Relaxed surfaces of AuSb2 (Pa-3)

Miller indices refer to the conventional cell with roughly a = 6.7 Å. A slab's termination, or an adsorbate's site, needn't be the most stable one. Unless it was free, the lattice is the bulk crystal's, which may come from another functional.

A (100) slab with CO2H added as an adsorbate (8 Au, 1 C, 1 H, 2 O and 16 Sb atoms), relaxed in RPBE with the first 12 atoms held:
28
Lattice="6.8437 0 0 0 6.8437 0 0 0 26.2378" pbc="T T F"
Sb 2.483 1.28 6.021
Sb 0.939 4.702 6.021
Au 0.031 0.32 6.928
Au 3.391 3.742 6.928
Sb 6.001 2.89 7.466
Sb 4.265 6.311 7.466
Sb 2.4 2.151 9.312
Sb 1.022 5.573 9.312
Au 6.742 3.135 10.228
Au 3.524 6.557 10.228
Sb 6.127 0.483 10.933
Sb 4.139 3.904 10.933
Sb 2.663 0.495 12.801
Sb 0.748 3.951 12.765
Au 3.331 3.13 13.518
Au 0.04 6.576 13.567
Sb 5.875 2.262 14.374
Sb 4.361 5.611 14.46
Sb 2.601 2.72 16.28
Sb 0.845 6.151 16.32
Au 3.444 0.126 16.941
Au 6.833 3.6 16.865
Sb 5.904 1.109 17.817
Sb 4.36 4.482 17.809
C 6.495 0.392 19.919
O 0.824 0.984 20.296
O 5.853 6.486 20.621
H 1.027 0.67 21.205

A (100) slab with CO2H added as an adsorbate (8 Au, 1 C, 1 H, 2 O and 16 Sb atoms), relaxed in RPBE with the first 12 atoms held:
28
Lattice="6.8437 0 0 0 6.8437 0 0 0 26.2378" pbc="T T F"
Sb 2.483 1.28 6.021
Sb 0.939 4.702 6.021
Au 0.031 0.32 6.928
Au 3.391 3.742 6.928
Sb 6.001 2.89 7.466
Sb 4.265 6.311 7.466
Sb 2.4 2.151 9.312
Sb 1.022 5.573 9.312
Au 6.742 3.135 10.228
Au 3.524 6.557 10.228
Sb 6.127 0.483 10.933
Sb 4.139 3.904 10.933
Sb 2.683 0.547 12.769
Sb 0.735 3.947 12.807
Au 3.35 3.196 13.546
Au 0.095 6.597 13.51
Sb 4.405 5.696 14.406
Sb 5.854 2.208 14.464
Sb 0.825 6.327 16.249
Sb 2.575 2.93 16.285
Au 3.423 0.368 16.781
Au 6.821 3.762 16.861
Sb 5.875 1.29 17.698
Sb 4.373 4.731 17.786
O 3.692 3.743 19.65
O 5.16 5.26 20.47
C 4.334 4.354 20.622
H 4.063 3.974 21.629

A (100) slab (8 Au and 16 Sb atoms), relaxed in RPBE with the first 12 atoms held:
24
Lattice="6.8437 0 0 0 6.8437 0 0 0 26.2378" pbc="T T F"
Sb 2.483 1.28 6.021
Sb 0.939 4.702 6.021
Au 0.031 0.32 6.928
Au 3.391 3.742 6.928
Sb 6.001 2.89 7.466
Sb 4.265 6.311 7.466
Sb 2.4 2.151 9.312
Sb 1.022 5.573 9.312
Au 6.742 3.135 10.228
Au 3.524 6.557 10.228
Sb 6.127 0.483 10.933
Sb 4.139 3.904 10.933
Sb 2.683 0.503 12.788
Sb 0.729 3.923 12.792
Au 3.331 3.142 13.521
Au 0.084 6.562 13.524
Sb 5.846 2.184 14.425
Sb 4.408 5.608 14.417
Sb 2.587 2.857 16.281
Sb 0.828 6.278 16.287
Au 3.454 0.278 16.815
Au 6.802 3.704 16.817
Sb 5.892 1.237 17.752
Sb 4.361 4.655 17.755
